Relaxed point defects in NbPO5 (P212121)

Each is one defect in a periodic cell, named by the atoms that it adds and removes. Nearby atoms may have rearranged, and its site needn't be the most stable one. Unless it was free, the lattice is the bulk crystal's, which may come from another functional.

One O vacancy (Nb16O79P16, charge +2), loosely relaxed in r2SCAN:
111
Lattice="10.6385 6.6786 0 10.6385 -6.6786 0 0 6.6786 -11.292" pbc="T T T"
O 2.85 8.09 -11.213
O 8.278 8.177 -11.185
O 13.162 8.278 -11.196
O 8.146 1.527 -11.112
Nb 11.873 0.531 -10.578
Nb 6.559 7.25 -10.585
Nb 17.276 7.247 -10.561
O 4.005 3.947 -10.378
O 9.313 4.013 -10.413
Nb 12.118 6.964 -10.409
O 9.307 10.574 -10.401
O 14.659 3.765 -10.254
O 10.262 6.291 -10.056
O 10.246 -0.495 -9.984
O 15.655 6.062 -10.046
O 4.938 6.24 -10.018
O 18.426 5.747 -9.775
O 2.477 5.805 -9.742
O 7.817 5.9 -9.706
P 3.872 5.235 -9.567
P 19.822 5.182 -9.56
P 9.2 5.285 -9.58
O 13.234 5.685 -9.636
P 14.685 5.065 -9.489
O 11.908 1.49 -8.858
O 6.523 8.275 -8.898
O 6.531 1.462 -8.832
O 11.829 8.096 -8.837
O 20.039 4.841 -8.097
O 4.118 4.914 -8.1
O 9.462 4.925 -8.123
O 14.873 4.85 -8.014
P 6.791 1.894 -7.383
P 12.129 1.888 -7.393
P 6.784 8.564 -7.407
P 12.103 8.574 -7.394
O 13.483 9.199 -7.362
O 8.183 2.492 -7.293
O 8.17 9.159 -7.27
O 13.516 2.482 -7.244
O 5.717 2.886 -6.983
O 11.047 2.887 -7.011
O 11.017 9.543 -6.983
O 16.344 2.811 -6.877
O 6.714 7.227 -6.658
O 6.69 0.633 -6.527
O 11.991 0.63 -6.533
O 12.066 7.323 -6.517
Nb 4.052 3.898 -6.39
Nb 9.406 3.899 -6.401
Nb 14.707 3.868 -6.256
Nb 20.006 3.891 -6.34
O 2.466 4.813 -5.811
O 7.804 4.79 -5.804
O 13.117 4.817 -5.782
O 18.433 4.83 -5.804
O 10.45 5.24 -5.559
O 10.456 -1.478 -5.476
O 5.12 5.208 -5.525
O 15.782 5.2 -5.438
Nb 6.718 6.126 -5.014
Nb 12.047 -0.559 -4.932
Nb 6.734 -0.537 -4.922
Nb 12.021 6.131 -4.924
O 3.978 2.678 -4.812
O 9.409 2.739 -4.761
O 19.96 2.732 -4.726
O 14.622 2.75 -4.641
O 8.385 0.498 -4.332
O 13.702 0.457 -4.324
O 8.351 7.144 -4.336
O 13.686 7.1 -4.258
O 16.169 0.878 -4.076
O 10.845 0.85 -3.952
O 5.515 0.872 -4.015
O 10.817 7.542 -4.028
P 4.116 1.446 -3.92
P 14.773 1.43 -3.874
P 9.467 1.473 -3.908
P 9.423 8.128 -3.898
O 6.668 5.127 -3.257
O 6.786 -1.515 -3.195
O 12.155 -1.536 -3.184
O 11.91 5.103 -3.217
O 3.88 1.908 -2.475
O 14.548 1.753 -2.388
O 19.819 1.82 -2.429
O 9.155 1.893 -2.446
P 6.337 4.954 -1.796
P 6.536 -1.878 -1.739
P 11.849 -1.876 -1.736
P 11.822 4.765 -1.737
O 10.447 -2.458 -1.643
O 15.614 -2.311 -1.553
O 15.791 4.168 -1.608
O 10.545 3.955 -1.475
O 13.021 3.923 -1.358
O 7.603 -2.852 -1.282
O 7.397 3.908 -1.265
O 12.885 -2.844 -1.187
O 17.236 -0.449 -1.029
O 6.605 -0.595 -0.91
O 11.928 -0.585 -0.891
O 11.801 6.058 -0.936
Nb 8.924 2.955 -0.823
Nb 9.267 -3.855 -0.734
Nb 3.896 2.743 -0.72
Nb 14.573 2.82 -0.73
O 5.573 1.896 -0.234
O 10.822 -4.795 -0.131
O 16.002 1.801 -0.041

One Nb vacancy (Nb15O80P16, charge -5), loosely relaxed in r2SCAN:
111
Lattice="10.6385 6.6786 0 10.6385 -6.6786 0 0 6.6786 -11.292" pbc="T T T"
O 8.181 8.102 -11.179
O 8.183 1.433 -11.097
O 13.481 8.145 -11.106
O 2.922 8.168 -11.043
Nb 11.901 7.226 -10.592
Nb 6.53 7.26 -10.606
Nb 17.269 7.262 -10.592
O 9.318 3.949 -10.396
O 4.024 3.985 -10.401
O 14.616 4.029 -10.436
O 9.12 10.608 -10.364
O 10.251 6.204 -9.959
O 15.507 6.312 -9.95
O 10.09 -0.438 -9.927
O 4.953 6.218 -9.887
P 9.177 5.199 -9.557
P 14.498 5.259 -9.567
O 18.241 5.747 -9.605
O 7.793 5.803 -9.644
O 13.075 5.804 -9.633
P 19.716 5.272 -9.548
P 3.882 5.209 -9.425
O 2.512 5.667 -9.244
O 11.73 1.962 -8.893
O 6.594 8.282 -8.861
O 6.511 1.615 -8.835
O 11.857 8.173 -8.83
O 4.465 4.654 -8.06
O 19.88 4.748 -8.071
O 9.453 4.797 -8.091
O 14.777 4.837 -8.108
P 12.059 1.967 -7.481
P 6.824 1.817 -7.36
P 6.778 8.527 -7.374
P 12.122 8.556 -7.38
O 13.521 9.145 -7.273
O 8.208 2.434 -7.209
O 13.503 2.469 -7.145
O 8.189 9.028 -7.108
O 11.069 9.579 -6.976
O 16.378 2.863 -6.909
O 6.798 0.456 -6.662
O 11.982 0.614 -6.697
O 5.765 2.7 -6.714
O 11.077 2.886 -6.663
O 6.555 7.209 -6.631
O 11.999 7.319 -6.505
Nb 14.675 3.877 -6.386
Nb 20.031 3.88 -6.368
Nb 4.113 3.857 -6.334
Nb 9.417 3.878 -6.346
O 13.104 4.834 -5.875
O 2.528 4.872 -5.901
O 7.768 4.824 -5.843
O 18.444 4.727 -5.688
O 10.472 -1.443 -5.562
O 15.771 5.225 -5.507
O 10.398 5.278 -5.523
O 5.14 5.129 -5.359
Nb 12.056 -0.478 -5.083
Nb 6.714 -0.584 -4.936
Nb 6.743 6.114 -4.946
Nb 12.029 6.068 -4.874
O 3.862 2.704 -4.685
O 20.154 2.747 -4.703
O 14.708 2.832 -4.654
O 9.227 2.826 -4.63
O 13.696 0.569 -4.459
O 8.399 7.213 -4.515
O 8.365 0.504 -4.368
O 13.706 7.054 -4.322
O 10.821 0.948 -4.172
O 5.512 0.915 -4.147
O 16.153 0.887 -4.068
P 4.096 1.421 -3.885
P 9.427 1.493 -3.897
P 14.77 1.501 -3.898
O 10.836 7.466 -3.948
P 9.46 8.128 -3.9
O 12.091 -1.393 -3.287
O 12.037 4.933 -3.319
O 6.725 -1.455 -3.188
O 6.901 5.258 -3.194
O 19.697 1.768 -2.481
O 3.895 1.688 -2.416
O 9.248 1.744 -2.409
O 14.493 1.756 -2.427
O 10.389 -2.382 -1.761
P 11.806 -1.838 -1.845
O 5.136 4.21 -1.766
P 6.505 4.792 -1.769
P 6.486 -1.909 -1.729
O 15.708 4.194 -1.693
P 11.851 4.822 -1.739
O 10.457 4.155 -1.586
O 12.862 -2.837 -1.431
O 7.59 3.793 -1.361
O 7.533 -2.87 -1.305
O 12.892 3.739 -1.335
O 12.035 6.126 -1.123
O 6.512 -0.617 -0.9
O 11.921 -0.59 -0.944
O 17.257 -0.634 -0.889
Nb 9.436 -3.961 -0.709
Nb 3.751 2.695 -0.658
Nb 9.226 2.821 -0.672
Nb 14.547 2.831 -0.68
O 10.957 -4.7 -0.395
O 16.128 1.867 -0.174
O 5.538 1.892 -0.134
O 10.823 1.882 -0.086

One Nb vacancy (Nb15O80P16, charge -4, atomic moments summing to 0.8 μB), loosely relaxed in r2SCAN:
111
Lattice="10.6385 6.6786 0 10.6385 -6.6786 0 0 6.6786 -11.292" pbc="T T T"
O 8.157 8.062 -11.159
O 8.18 1.444 -11.121
O 2.905 8.123 -11.104
O 13.472 8.16 -11.121
Nb 6.468 7.217 -10.587
Nb 11.899 7.229 -10.592
Nb 17.283 7.265 -10.594
O 4.013 3.97 -10.412
O 14.616 3.993 -10.396
O 9.169 10.579 -10.416
O 9.34 3.938 -10.348
O 20.796 6.19 -10.173
O 10.246 6.213 -9.954
O 4.896 6.207 -9.902
O 15.55 6.27 -9.927
O 7.783 5.787 -9.651
O 13.091 5.815 -9.673
P 14.502 5.247 -9.557
P 19.789 5.22 -9.621
O 18.362 5.788 -9.602
P 9.176 5.205 -9.536
P 3.831 5.183 -9.433
O 2.455 5.629 -9.274
O 11.705 1.861 -8.894
O 6.549 8.246 -8.858
O 6.542 1.618 -8.848
O 11.884 8.19 -8.835
O 4.424 4.653 -8.074
O 9.452 4.846 -8.055
O 20.074 4.809 -8.15
O 14.718 4.86 -8.078
P 12.051 1.95 -7.486
P 6.835 1.838 -7.368
P 12.132 8.539 -7.372
P 6.777 8.558 -7.388
O 8.222 2.449 -7.206
O 13.485 2.486 -7.174
O 8.186 9.107 -7.21
O 13.531 9.11 -7.211
O 16.365 2.882 -6.927
O 11.072 9.544 -6.946
O 6.776 0.484 -6.664
O 11.989 0.626 -6.656
O 5.777 2.739 -6.748
O 11.072 2.899 -6.701
O 6.615 7.262 -6.592
O 11.984 7.263 -6.545
Nb 14.656 3.875 -6.373
Nb 20.047 3.911 -6.405
Nb 4.128 3.873 -6.327
Nb 9.426 3.888 -6.326
O 2.528 4.862 -5.898
O 7.79 4.833 -5.812
O 13.103 4.815 -5.753
O 18.447 4.77 -5.802
O 10.476 -1.441 -5.565
O 15.768 5.221 -5.507
O 5.156 5.177 -5.401
O 10.435 5.239 -5.414
Nb 12.073 -0.492 -5.063
Nb 6.711 -0.587 -4.959
Nb 6.761 6.133 -4.928
Nb 12.037 6.138 -4.862
O 14.713 2.801 -4.669
O 20.064 2.797 -4.739
O 3.952 2.77 -4.648
O 9.244 2.796 -4.631
O 8.417 7.218 -4.489
O 8.394 0.463 -4.426
O 13.719 0.535 -4.444
O 13.727 7.139 -4.391
O 5.542 0.919 -4.138
O 10.841 0.93 -4.135
O 16.169 0.886 -4.026
O 10.85 7.585 -4.001
P 4.137 1.457 -3.888
P 9.431 1.453 -3.921
P 14.778 1.485 -3.892
P 9.449 8.187 -3.915
O 12.099 -1.422 -3.281
O 6.747 -1.472 -3.209
O 6.893 5.253 -3.18
O 12.086 5.22 -3.125
O 19.709 1.83 -2.493
O 3.904 1.682 -2.415
O 9.186 1.67 -2.428
O 14.471 1.766 -2.429
P 11.813 -1.831 -1.83
O 5.122 4.207 -1.753
P 6.498 4.776 -1.76
O 10.388 -2.354 -1.734
P 6.489 -1.905 -1.745
O 10.401 4.062 -1.706
O 15.714 4.179 -1.71
P 11.756 4.764 -1.67
O 12.858 -2.835 -1.398
O 7.569 3.756 -1.357
O 7.539 -2.844 -1.284
O 12.87 3.771 -1.313
O 11.934 -0.571 -0.952
O 17.271 -0.666 -0.857
O 6.478 -0.606 -0.921
O 11.712 5.972 -0.763
Nb 9.439 -3.928 -0.703
Nb 3.749 2.692 -0.653
Nb 9.168 2.705 -0.713
Nb 14.559 2.818 -0.689
O 10.952 -4.699 -0.415
O 16.125 1.85 -0.178
O 5.53 1.883 -0.117
O 10.807 1.865 -0.112

One P vacancy (Nb16O80P15, charge -5), loosely relaxed in r2SCAN:
111
Lattice="10.6385 6.6786 0 10.6385 -6.6786 0 0 6.6786 -11.292" pbc="T T T"
O 8.218 1.454 -11.092
O 8.192 8.114 -11.122
O 13.545 8.102 -11.111
O 2.874 8.182 -11.083
Nb 1.264 7.029 -10.784
Nb 6.691 7.297 -10.609
Nb 11.911 7.349 -10.634
Nb 17.165 7.28 -10.632
O 9.279 3.991 -10.359
O 14.563 3.999 -10.401
O 4.153 3.895 -10.287
O 9.236 10.571 -10.349
O 4.928 6.244 -9.95
O 15.538 6.24 -9.989
O 20.871 6.15 -10.009
O 10.238 6.257 -9.953
O 2.484 5.711 -9.746
P 3.912 5.214 -9.555
P 19.787 5.19 -9.55
O 7.774 5.817 -9.604
O 13.078 5.839 -9.601
O 18.41 5.788 -9.613
P 9.188 5.264 -9.52
P 14.47 5.26 -9.546
O 6.514 1.565 -8.857
O 11.803 1.552 -8.87
O 11.853 8.316 -8.889
O 6.54 8.253 -8.838
O 14.826 4.827 -8.118
O 20.097 4.821 -8.077
O 9.455 4.856 -8.065
O 4.088 4.889 -8.047
P 6.793 1.873 -7.397
P 12.093 1.852 -7.448
P 12.111 8.515 -7.39
P 6.79 8.556 -7.371
O 13.507 2.422 -7.255
O 8.185 2.444 -7.234
O 8.207 9.111 -7.213
O 13.51 9.146 -7.246
O 11.063 2.838 -6.867
O 5.729 2.862 -6.916
O 16.39 2.853 -6.873
O 11.073 9.558 -6.927
O 6.65 0.575 -6.592
O 12.007 0.569 -6.585
O 6.7 7.242 -6.583
O 11.981 7.247 -6.627
Nb 4.056 3.881 -6.36
Nb 14.624 3.895 -6.378
Nb 20.058 3.862 -6.359
Nb 9.443 3.903 -6.32
O 13.108 4.826 -5.966
O 2.463 4.782 -5.778
O 7.777 4.799 -5.802
O 18.446 4.781 -5.805
O 10.453 -1.481 -5.472
O 5.12 5.207 -5.47
O 10.421 5.198 -5.471
O 15.767 5.196 -5.471
Nb 6.709 -0.596 -4.955
Nb 12.046 -0.541 -4.941
Nb 6.728 6.095 -4.932
O 9.314 2.749 -4.678
O 20.038 2.713 -4.704
O 4.058 2.757 -4.695
O 14.632 2.759 -4.716
Nb 12.082 6.037 -4.705
O 8.394 0.454 -4.426
O 13.703 0.479 -4.38
O 8.378 7.153 -4.351
O 13.745 7.169 -4.383
O 10.835 0.877 -4.066
O 16.151 0.881 -4.054
O 5.557 0.881 -4.022
P 9.425 1.44 -3.898
P 4.157 1.46 -3.884
P 14.757 1.478 -3.892
O 10.832 7.494 -3.942
P 9.451 8.115 -3.856
O 12.298 4.911 -3.428
O 6.802 -1.523 -3.207
O 12.091 -1.49 -3.2
O 6.791 5.13 -3.2
O 9.153 1.692 -2.429
O 3.874 1.786 -2.426
O 14.484 1.802 -2.443
O 19.782 1.811 -2.417
O 10.003 4.355 -1.813
O 10.398 -2.432 -1.655
O 15.66 -2.403 -1.675
P 6.512 -1.884 -1.734
P 11.808 -1.88 -1.738
O 15.732 4.258 -1.666
P 6.456 4.755 -1.739
O 7.548 -2.878 -1.272
O 12.851 -2.892 -1.317
O 7.402 3.67 -1.267
O 11.946 6.349 -1.073
O 12.882 3.801 -1.025
O 17.284 -0.654 -0.913
O 6.619 -0.596 -0.925
O 11.928 -0.61 -0.902
Nb 9.34 3.042 -0.903
Nb 14.369 2.969 -0.765
Nb 3.897 2.754 -0.663
Nb 9.282 -3.92 -0.643
O 16.217 1.843 -0.201
O 5.509 1.916 -0.153
O 10.873 1.928 -0.224
O 10.843 -4.727 -0.136

One P vacancy (Nb16O80P15, charge -4, atomic moments summing to 1 μB), loosely relaxed in r2SCAN:
111
Lattice="10.6385 6.6786 0 10.6385 -6.6786 0 0 6.6786 -11.292" pbc="T T T"
O 13.506 8.163 -11.173
O 8.176 1.502 -11.094
O 8.19 8.121 -11.134
O 2.83 8.177 -11.106
Nb 1.308 7.002 -10.695
Nb 11.874 7.352 -10.652
Nb 6.717 7.276 -10.624
Nb 17.135 7.315 -10.632
O 9.443 3.906 -10.354
O 14.55 3.982 -10.378
O 9.182 10.581 -10.331
O 4.124 3.904 -10.241
O 20.878 6.139 -10.006
O 4.951 6.238 -9.958
O 10.243 6.245 -9.999
O 15.524 6.241 -10.04
O 7.797 5.703 -9.765
O 13.07 5.86 -9.662
O 18.397 5.853 -9.654
P 9.222 5.209 -9.576
P 19.757 5.21 -9.553
P 14.456 5.273 -9.566
O 2.524 5.764 -9.558
P 3.952 5.225 -9.485
O 11.795 1.474 -8.896
O 11.872 8.286 -8.901
O 6.462 1.563 -8.848
O 6.61 8.164 -8.828
O 9.425 4.88 -8.094
O 14.795 4.9 -8.121
O 20.026 4.858 -8.073
O 4.212 4.885 -8
P 12.089 1.859 -7.476
P 6.779 1.854 -7.386
P 12.111 8.534 -7.402
P 6.784 8.551 -7.371
O 8.165 2.447 -7.262
O 13.488 2.467 -7.349
O 13.51 9.164 -7.257
O 8.201 9.088 -7.172
O 11.03 2.842 -6.968
O 16.378 2.893 -6.986
O 11.07 9.598 -6.995
O 5.72 2.82 -6.856
O 6.677 0.541 -6.602
O 12.037 0.607 -6.573
O 11.963 7.293 -6.596
O 6.608 7.28 -6.527
Nb 9.412 3.914 -6.356
Nb 14.627 3.909 -6.412
Nb 20.062 3.865 -6.373
Nb 4.058 3.862 -6.328
O 13.109 4.816 -5.943
O 2.469 4.803 -5.796
O 7.767 4.819 -5.808
O 18.448 4.758 -5.782
O 10.454 -1.462 -5.503
O 10.419 5.185 -5.504
O 15.77 5.18 -5.481
O 5.109 5.186 -5.408
Nb 6.716 -0.613 -4.953
Nb 12.043 -0.535 -4.946
Nb 6.705 6.102 -4.914
O 14.652 2.706 -4.8
O 4.022 2.735 -4.673
O 9.326 2.737 -4.733
O 20.105 2.71 -4.726
Nb 12.063 6.023 -4.707
O 8.379 0.458 -4.409
O 8.363 7.175 -4.389
O 13.687 0.471 -4.323
O 13.729 7.141 -4.336
O 10.824 0.869 -4.061
O 5.548 0.861 -4.036
O 16.13 0.867 -3.956
P 4.15 1.436 -3.869
P 9.42 1.45 -3.912
P 14.742 1.488 -3.882
O 10.809 7.456 -3.885
P 9.444 8.115 -3.876
O 12.245 4.9 -3.396
O 6.814 -1.569 -3.215
O 12.079 -1.514 -3.222
O 6.797 5.136 -3.184
O 9.148 1.76 -2.453
O 19.711 1.845 -2.455
O 14.416 1.933 -2.466
O 3.905 1.776 -2.404
P 11.825 -1.879 -1.751
O 15.648 -2.387 -1.654
P 6.548 -1.874 -1.729
O 9.999 4.423 -1.745
P 6.444 4.785 -1.725
O 10.431 -2.473 -1.644
O 15.783 4.23 -1.623
O 12.88 -2.873 -1.318
O 7.613 -2.817 -1.216
O 7.382 3.704 -1.233
O 6.605 -0.545 -0.986
O 11.92 -0.589 -0.94
O 17.255 -0.602 -0.923
Nb 9.313 3.069 -0.892
O 12.959 4.042 -0.949
O 12.244 5.904 -0.814
Nb 9.307 -3.953 -0.678
Nb 3.914 2.761 -0.657
Nb 14.402 2.986 -0.725
O 10.834 -4.964 -0.302
O 16.152 1.9 -0.178
O 10.857 1.957 -0.227
O 5.497 1.918 -0.112

One interstitial Nb atom (Nb17O80P16, charge +5), loosely relaxed in r2SCAN:
113
Lattice="10.6385 6.6786 0 10.6385 -6.6786 0 0 6.6786 -11.292" pbc="T T T"
O 18.766 8.134 -11.174
O 8.004 8.235 -11.216
O 2.838 8.181 -11.056
O 13.429 8.304 -11.087
O 5.22 8.589 -11.066
Nb 11.678 0.436 -10.744
O 4.265 4.202 -10.552
Nb 11.953 7.243 -10.562
Nb 17.183 7.199 -10.602
Nb 6.679 7.251 -10.547
O 9.357 10.603 -10.39
O 9.045 3.992 -10.349
O 15.581 5.988 -10.098
O 10.25 6.178 -10.085
O 10.156 -0.441 -9.991
O 14.459 3.722 -10.007
O 2.245 5.575 -9.949
O 18.36 5.723 -9.79
P 3.662 5.195 -9.59
O 13.136 5.807 -9.614
O 4.51 6.549 -9.601
P 19.742 5.169 -9.549
P 9.181 5.268 -9.533
O 7.795 6.006 -9.538
Nb 14.504 1.805 -9.384
P 14.506 5.212 -9.378
O 12.454 1.317 -8.915
O 6.508 1.421 -8.864
O 11.821 8.177 -8.861
O 6.036 8.37 -8.747
O 3.825 4.717 -8.166
O 9.475 4.899 -8.092
O 19.991 4.91 -8.082
O 14.856 4.976 -7.922
O 13.831 2.379 -7.476
O 8.1 9.228 -7.497
P 6.783 1.838 -7.413
P 12.299 1.831 -7.413
P 12.06 8.561 -7.395
P 17.357 1.975 -7.326
O 8.167 2.461 -7.31
O 11.254 2.867 -7.242
O 13.478 9.056 -7.21
O 5.69 2.808 -6.979
O 11.02 9.599 -7.016
O 16.401 2.935 -6.658
O 6.721 0.56 -6.567
O 6.765 7.311 -6.601
O 11.858 7.294 -6.565
O 12.214 0.646 -6.503
Nb 4.046 3.838 -6.402
Nb 9.356 3.884 -6.406
Nb 20.014 3.88 -6.37
Nb 14.782 4.031 -6.112
O 13.09 4.815 -5.868
O 2.468 4.748 -5.773
O 7.835 4.784 -5.8
O 18.416 4.769 -5.713
O 5.151 5.236 -5.681
O 10.448 -1.463 -5.549
O 10.471 5.151 -5.523
O 15.786 5.232 -5.187
Nb 6.681 6.139 -4.984
Nb 11.989 6.131 -4.994
Nb 12.066 -0.64 -4.886
Nb 6.866 -0.484 -4.896
O 19.96 2.62 -4.842
O 9.559 2.686 -4.848
O 14.446 2.655 -4.73
O 4.019 2.798 -4.693
O 8.488 0.506 -4.402
O 13.714 7.161 -4.444
O 13.709 0.319 -4.226
O 8.314 7.103 -4.224
O 5.569 0.944 -4.099
O 16.135 0.893 -4.102
O 10.932 0.81 -3.952
P 4.154 1.44 -4.026
O 10.795 7.462 -3.971
P 14.717 1.4 -3.887
P 9.573 1.467 -3.935
P 9.415 8.097 -3.888
O 6.603 5.076 -3.284
O 12.183 5.081 -3.297
O 12.029 -1.662 -3.185
O 6.9 -1.235 -3.048
O 3.902 1.733 -2.478
O 9.218 1.911 -2.511
O 14.506 1.795 -2.417
O 19.853 1.94 -2.449
O 15.741 4.18 -1.844
P 6.558 4.84 -1.789
P 11.891 4.829 -1.843
P 11.814 -1.856 -1.693
P 6.447 -1.827 -1.735
O 10.491 4.239 -1.668
O 5.17 4.138 -1.511
O 10.445 -2.427 -1.429
O 7.514 -2.801 -1.254
O 7.647 3.907 -1.33
O 12.913 -2.872 -1.229
O 12.94 3.948 -1.218
O 11.838 6.22 -1.138
O 17.198 -0.528 -1.037
Nb 3.9 2.826 -0.974
O 12.067 -0.567 -0.934
Nb 14.595 2.83 -0.762
Nb 9.354 2.874 -0.807
Nb 9.116 -3.831 -0.706
O 6.346 -0.656 -0.696
O 10.745 1.81 -0.186
O 16.096 1.869 -0.122
O 10.772 -4.749 -0.009

One interstitial Nb atom (Nb17O80P16, charge +4, atomic moments summing to 0.9 μB), loosely relaxed in r2SCAN:
113
Lattice="10.6385 6.6786 0 10.6385 -6.6786 0 0 6.6786 -11.292" pbc="T T T"
O 18.758 8.143 -11.168
O 8.013 8.238 -11.199
O 2.839 8.163 -11.101
O 13.427 8.291 -11.101
O 5.235 8.599 -11.028
Nb 11.73 0.47 -10.736
Nb 11.951 7.24 -10.554
Nb 17.176 7.189 -10.599
O 4.253 4.14 -10.537
Nb 6.664 7.252 -10.544
O 9.373 10.622 -10.393
O 9.073 3.979 -10.338
O 14.36 3.754 -10.138
O 15.582 5.983 -10.117
O 10.257 6.173 -10.069
O 10.189 -0.428 -9.98
O 2.304 5.617 -9.931
O 18.386 5.744 -9.788
P 3.714 5.191 -9.595
P 19.773 5.193 -9.551
O 13.14 5.854 -9.613
O 7.798 5.984 -9.554
O 4.627 6.478 -9.641
P 14.488 5.17 -9.452
P 9.18 5.262 -9.529
Nb 14.536 1.75 -9.331
O 6.505 1.428 -8.862
O 12.335 1.373 -8.91
O 11.822 8.198 -8.857
O 6.133 8.317 -8.736
O 3.847 4.712 -8.161
O 9.467 4.904 -8.081
O 20.001 4.911 -8.082
O 14.842 4.89 -7.997
O 8.139 9.22 -7.459
P 6.785 1.849 -7.413
P 12.244 1.85 -7.419
O 13.775 2.362 -7.437
P 12.063 8.564 -7.389
P 17.396 1.95 -7.321
O 8.17 2.471 -7.309
O 11.219 2.9 -7.184
O 13.483 9.052 -7.194
O 5.694 2.816 -6.975
O 11.031 9.606 -7
O 16.411 2.901 -6.677
O 6.725 0.571 -6.567
O 6.813 7.3 -6.57
O 11.854 7.293 -6.565
O 12.132 0.652 -6.515
Nb 4.044 3.846 -6.393
Nb 9.373 3.885 -6.396
Nb 20.013 3.882 -6.369
Nb 14.775 4.011 -6.169
O 13.105 4.832 -5.874
O 2.468 4.763 -5.777
O 7.838 4.779 -5.781
O 18.419 4.772 -5.72
O 5.153 5.241 -5.676
O 10.44 -1.454 -5.545
O 10.476 5.157 -5.509
O 15.789 5.234 -5.267
Nb 6.692 6.123 -4.967
Nb 12.003 6.137 -4.983
Nb 12.052 -0.615 -4.909
Nb 6.849 -0.487 -4.902
O 19.96 2.624 -4.831
O 9.534 2.694 -4.827
O 14.472 2.682 -4.732
O 4.033 2.804 -4.686
O 8.474 0.505 -4.399
O 13.704 7.183 -4.42
O 13.703 0.35 -4.266
O 8.323 7.097 -4.21
O 5.557 0.927 -4.088
O 16.136 0.894 -4.108
P 4.152 1.455 -3.988
O 10.801 7.47 -3.97
O 10.918 0.823 -3.946
P 14.722 1.413 -3.904
P 9.554 1.468 -3.922
P 9.418 8.099 -3.882
O 6.589 5.065 -3.269
O 12.183 5.086 -3.291
O 12.003 -1.622 -3.202
O 6.883 -1.27 -3.071
O 3.916 1.759 -2.457
O 9.195 1.898 -2.497
O 14.501 1.792 -2.431
O 19.85 1.937 -2.446
O 15.738 4.176 -1.833
P 6.541 4.829 -1.77
P 11.883 4.819 -1.837
P 6.447 -1.832 -1.737
P 11.792 -1.841 -1.713
O 10.488 4.217 -1.683
O 15.8 -2.533 -1.473
O 10.422 -2.41 -1.45
O 12.891 -2.864 -1.291
O 7.642 3.902 -1.321
O 7.514 -2.8 -1.25
O 12.937 3.932 -1.226
O 11.831 6.194 -1.116
O 17.216 -0.528 -1.034
O 12.048 -0.564 -0.935
Nb 3.86 2.836 -0.909
Nb 14.592 2.818 -0.766
Nb 9.34 2.865 -0.789
Nb 9.122 -3.839 -0.699
O 6.36 -0.644 -0.724
O 10.743 1.813 -0.178
O 16.097 1.851 -0.139
O 10.774 -4.753 -0.048

One interstitial P atom (Nb16O80P17, charge +5), loosely relaxed in r2SCAN:
113
Lattice="10.6385 6.6786 0 10.6385 -6.6786 0 0 6.6786 -11.292" pbc="T T T"
O 10.899 8.812 -11.256
O 8.263 8.06 -11.179
O 5.519 8.26 -11.247
O 8.172 1.651 -11.09
P 11.69 3.144 -11.104
O 12.928 2.293 -10.749
O 14.859 4.023 -10.454
Nb 7.034 6.868 -10.537
Nb 17.117 7.324 -10.55
Nb 11.996 7.446 -10.55
Nb 11.905 0.305 -10.392
O 3.836 3.833 -10.274
O 9.039 10.553 -10.287
O 8.455 5.253 -10.238
O 10.848 4.009 -10.142
O 20.997 5.951 -10.087
O 13.095 5.735 -10.035
O 15.517 6.356 -10.001
O 5.337 5.807 -9.906
O 2.824 6.08 -9.815
O 18.501 6.017 -9.718
P 14.487 5.286 -9.648
O 10.509 6.45 -9.552
P 4.064 5.103 -9.477
P 9.776 5.157 -9.467
P 19.73 5.174 -9.522
O 12.254 8.317 -8.852
O 6.454 1.578 -8.846
O 6.936 7.793 -8.841
O 11.571 1.275 -8.738
O 14.591 4.981 -8.173
O 9.591 4.643 -8.093
O 20.026 4.92 -8.068
O 3.973 4.85 -7.994
O 13.324 2.603 -7.557
O 16.247 2.82 -7.504
P 6.773 8.521 -7.469
P 12.034 1.845 -7.352
P 6.738 1.929 -7.372
O 8.148 2.451 -7.264
P 12.132 8.521 -7.321
O 8.092 9.19 -7.155
O 10.966 9.439 -7.021
O 2.835 2.427 -6.919
O 5.689 2.931 -6.924
O 10.926 2.672 -6.771
O 11.958 7.156 -6.659
O 12.279 0.592 -6.502
O 6.587 0.655 -6.532
Nb 14.697 3.822 -6.548
O 6.45 7.385 -6.501
Nb 20.03 3.911 -6.335
Nb 4.046 3.841 -6.197
Nb 9.304 3.832 -6.241
O 7.748 4.848 -5.909
O 13.178 4.746 -5.76
O 18.497 4.895 -5.746
O 15.821 5.076 -5.688
O 10.527 -1.476 -5.58
O 2.493 4.783 -5.563
O 10.461 5.12 -5.451
O 5.101 5.229 -5.419
O 14.73 2.486 -5.09
Nb 6.64 -0.555 -4.986
Nb 12.066 6.051 -4.99
Nb 6.669 6.163 -4.979
Nb 12.06 -0.505 -4.898
O 20.018 2.796 -4.655
O 8.424 7.151 -4.686
O 9.13 2.742 -4.626
O 4.145 2.769 -4.52
O 13.568 7.256 -4.293
O 8.224 0.47 -4.154
O 10.724 0.866 -4.158
O 13.661 0.459 -4.085
O 10.854 7.527 -4.095
P 9.459 8.061 -4.104
O 5.39 0.713 -3.875
O 16.168 0.827 -3.903
P 9.351 1.433 -3.857
P 14.794 1.467 -3.945
P 4.063 1.433 -3.775
O 6.561 -1.657 -3.316
O 6.866 5.223 -3.207
O 12.079 5.177 -3.176
O 11.798 -1.499 -3.095
O 19.658 1.506 -2.571
O 14.597 2.217 -2.615
O 9.341 1.83 -2.364
O 3.775 1.806 -2.262
P 6.347 -1.816 -1.843
P 6.63 4.852 -1.765
P 11.267 -1.587 -1.716
O 5.278 4.063 -1.654
P 11.843 4.911 -1.713
O 9.936 -2.341 -1.594
O 4.931 -2.156 -1.462
O 10.423 4.405 -1.461
O 7.259 -3.019 -1.443
O 7.686 3.862 -1.313
O 12.849 3.908 -1.18
Nb 8.84 -4.005 -1.14
O 6.831 -0.61 -1.053
O 12.272 -2.649 -0.953
O 17.213 -0.593 -0.88
O 11.307 -0.342 -0.901
O 12.035 6.245 -0.911
Nb 14.534 2.883 -0.79
Nb 9.312 2.872 -0.724
Nb 4.331 2.726 -0.626
O 10.728 -4.635 -0.266
O 16.16 1.963 -0.215
O 13.543 1.382 -0.138
